Relaxed structures: Fm-3m NdSb(100) on Fm-3m CaO(100)

5 cells of NdSb(100) on 9 of CaO(100), with [031] along [011]; the film is strained by +0.7% and +0.7% in the plane and +0.1% along its normal. The learned potential PET-MAD placed the film on the substrate, for up to three pairs of terminations. DFT then relaxed up to 6 Å on each side of the interface, with the rest of the substrate held and the rest of the film rigid, and the same atoms of each slab alone.

The interface (72 Ca, 20 Nd, 72 O and 20 Sb atoms), relaxed in r2SCAN+rVV10:
184
Lattice="10.1675 0 0 0 10.1675 0 0 0 43.2" pbc="T T F"
Ca 1.696 1.692 6.656
Ca 5.085 1.692 6.656
Ca 8.474 1.692 6.656
O -0.001 3.386 6.687
O 3.389 3.386 6.687
O 6.778 3.386 6.687
Ca 1.696 5.081 6.656
Ca 5.085 5.081 6.656
Ca 8.474 5.081 6.656
O -0.001 6.775 6.687
O 3.389 6.775 6.687
O 6.778 6.775 6.687
Ca 1.696 8.47 6.656
Ca 5.085 8.47 6.656
Ca 8.474 8.47 6.656
O -0.001 10.165 6.687
O 3.389 10.165 6.687
O 6.778 10.165 6.687
O 1.694 1.694 9.032
O 5.083 1.694 9.032
O 8.472 1.694 9.032
Ca 0.001 3.388 9.022
Ca 3.39 3.388 9.022
Ca 6.779 3.388 9.022
O 1.694 5.084 9.032
O 5.083 5.084 9.032
O 8.472 5.084 9.032
Ca 0.001 6.777 9.022
Ca 3.39 6.777 9.022
Ca 6.779 6.777 9.022
O 1.694 8.473 9.032
O 5.083 8.473 9.032
O 8.472 8.473 9.032
Ca 0.001 10.166 9.022
Ca 3.39 10.166 9.022
Ca 6.779 10.166 9.022
O 0 0 11.414
O 3.389 0 11.414
O 6.778 0 11.414
Ca 1.695 1.695 11.414
Ca 5.084 1.695 11.414
Ca 8.473 1.695 11.414
O 0 3.389 11.414
O 3.389 3.389 11.414
O 6.778 3.389 11.414
Ca 1.695 5.084 11.414
Ca 5.084 5.084 11.414
Ca 8.473 5.084 11.414
O 0 6.778 11.414
O 3.389 6.778 11.414
O 6.778 6.778 11.414
Ca 1.695 8.473 11.414
Ca 5.084 8.473 11.414
Ca 8.473 8.473 11.414
Ca 0 0 13.81
Ca 3.389 0 13.81
Ca 6.778 0 13.81
O 1.695 1.695 13.81
O 5.084 1.695 13.81
O 8.473 1.695 13.81
Ca 0 3.389 13.81
Ca 3.389 3.389 13.81
Ca 6.778 3.389 13.81
O 1.695 5.084 13.81
O 5.084 5.084 13.81
O 8.473 5.084 13.81
Ca 0 6.778 13.81
Ca 3.389 6.778 13.81
Ca 6.778 6.778 13.81
O 1.695 8.473 13.81
O 5.084 8.473 13.81
O 8.473 8.473 13.81
O 0 0 16.207
O 3.389 0 16.207
O 6.778 0 16.207
Ca 1.695 1.695 16.207
Ca 5.084 1.695 16.207
Ca 8.473 1.695 16.207
O 0 3.389 16.207
O 3.389 3.389 16.207
O 6.778 3.389 16.207
Ca 1.695 5.084 16.207
Ca 5.084 5.084 16.207
Ca 8.473 5.084 16.207
O 0 6.778 16.207
O 3.389 6.778 16.207
O 6.778 6.778 16.207
Ca 1.695 8.473 16.207
Ca 5.084 8.473 16.207
Ca 8.473 8.473 16.207
Ca 0 0 18.604
Ca 3.389 0 18.604
Ca 6.778 0 18.604
O 1.695 1.695 18.604
O 5.084 1.695 18.604
O 8.473 1.695 18.604
Ca 0 3.389 18.604
Ca 3.389 3.389 18.604
Ca 6.778 3.389 18.604
O 1.695 5.084 18.604
O 5.084 5.084 18.604
O 8.473 5.084 18.604
Ca 0 6.778 18.604
Ca 3.389 6.778 18.604
Ca 6.778 6.778 18.604
O 1.695 8.473 18.604
O 5.084 8.473 18.604
O 8.473 8.473 18.604
Ca 8.484 1.708 20.95
Ca 1.684 8.461 20.95
O 0 0.001 21.037
O 6.822 0.042 21.017
Ca 1.694 1.689 20.978
Ca 5.106 1.681 21.007
O 3.412 3.381 20.973
O 6.81 3.35 21.023
O 10.138 3.381 21.015
Ca 1.711 5.093 21.002
Ca 5.084 5.084 20.992
Ca 8.457 5.076 21.001
O 0.03 6.788 21.015
O 3.358 6.818 21.022
O 6.756 6.788 20.972
Ca 5.061 8.487 21.006
Ca 8.474 8.48 20.978
O 3.346 10.127 21.016
O 1.69 1.688 23.199
O 8.478 8.482 23.2
O 5.106 1.628 23.298
Ca 3.425 3.336 23.314
O 1.779 5.057 23.283
O 5.084 5.085 23.271
O 8.39 5.113 23.282
Ca 6.744 6.832 23.313
O 5.062 8.54 23.296
Ca 3.388 0.057 23.446
Ca 0.114 3.463 23.422
Ca 10.055 6.708 23.423
Ca 6.779 10.111 23.446
Ca -0.001 0.002 23.478
Ca 6.737 3.451 23.502
Ca 3.431 6.719 23.502
O 8.656 1.792 24.039
O 1.512 8.381 24.039
Nd 8.962 1.965 26.356
Nd 1.206 8.213 26.356
Sb 2.079 1.106 26.556
Sb 0 5.09 26.591
Sb 8.089 9.075 26.557
Sb 6.005 3.081 26.708
Sb 4.164 7.101 26.708
Nd 5.084 0.008 26.895
Nd 3.002 4.136 26.937
Nd 7.167 6.045 26.938
Nd 1.984 0.995 29.844
Sb 9.152 2.038 29.832
Sb 1.017 8.144 29.832
Nd 8.185 9.186 29.844
Sb 5.084 0.007 29.936
Nd 6.136 3.042 29.902
Nd 0.001 5.09 29.851
Nd 4.033 7.139 29.902
Sb 3.044 4.065 29.956
Sb 7.125 6.116 29.957
Nd 5.086 0.006 33.078
Sb 2.032 1.024 33.056
Nd 9.153 2.04 33.078
Sb 6.099 3.057 33.056
Nd 3.052 4.073 33.078
Sb 10.166 5.091 33.056
Nd 7.119 6.107 33.078
Sb 4.066 7.124 33.056
Nd 1.019 8.14 33.078
Sb 8.133 9.158 33.056
Nd 2.034 1.028 36.223
Nd 6.102 3.062 36.223
Nd 0.001 5.095 36.223
Nd 4.068 7.128 36.223
Nd 8.135 9.162 36.223
Sb 5.085 0.01 36.392
Sb 9.152 2.043 36.392
Sb 3.051 4.077 36.392
Sb 7.119 6.111 36.392
Sb 1.018 8.144 36.392

The strained slab of Fm-3m NdSb(100) alone (20 Nd and 20 Sb atoms), relaxed in r2SCAN+rVV10:
40
Lattice="10.1675 0 0 0 10.1675 0 0 0 23.04" pbc="T T F"
Sb 2.033 1.028 6.718
Sb 6.1 3.061 6.718
Sb -0.001 5.095 6.718
Sb 4.066 7.128 6.718
Sb 8.133 9.162 6.718
Nd 5.083 0.011 6.897
Nd 9.15 2.044 6.897
Nd 3.05 4.078 6.897
Nd 7.117 6.112 6.897
Nd 1.016 8.145 6.897
Nd 2.033 1.024 9.948
Nd 6.1 3.058 9.948
Nd -0.001 5.091 9.948
Nd 4.066 7.125 9.948
Nd 8.133 9.158 9.948
Sb 5.083 0.007 9.996
Sb 9.15 2.041 9.996
Sb 3.049 4.074 9.996
Sb 7.116 6.108 9.996
Sb 1.016 8.141 9.996
Sb 2.031 1.02 13.143
Sb 6.098 3.054 13.143
Sb 10.165 5.087 13.143
Sb 4.064 7.121 13.143
Sb 8.131 9.154 13.143
Nd 5.084 0.003 13.165
Nd 9.151 2.036 13.165
Nd 3.051 4.07 13.165
Nd 7.118 6.103 13.165
Nd 1.017 8.137 13.165
Nd 2.033 1.024 16.31
Nd 6.1 3.058 16.31
Nd 0 5.091 16.31
Nd 4.067 7.125 16.31
Nd 8.134 9.159 16.31
Sb 5.084 0.006 16.479
Sb 9.151 2.04 16.479
Sb 3.05 4.074 16.479
Sb 7.117 6.107 16.479
Sb 1.017 8.14 16.479
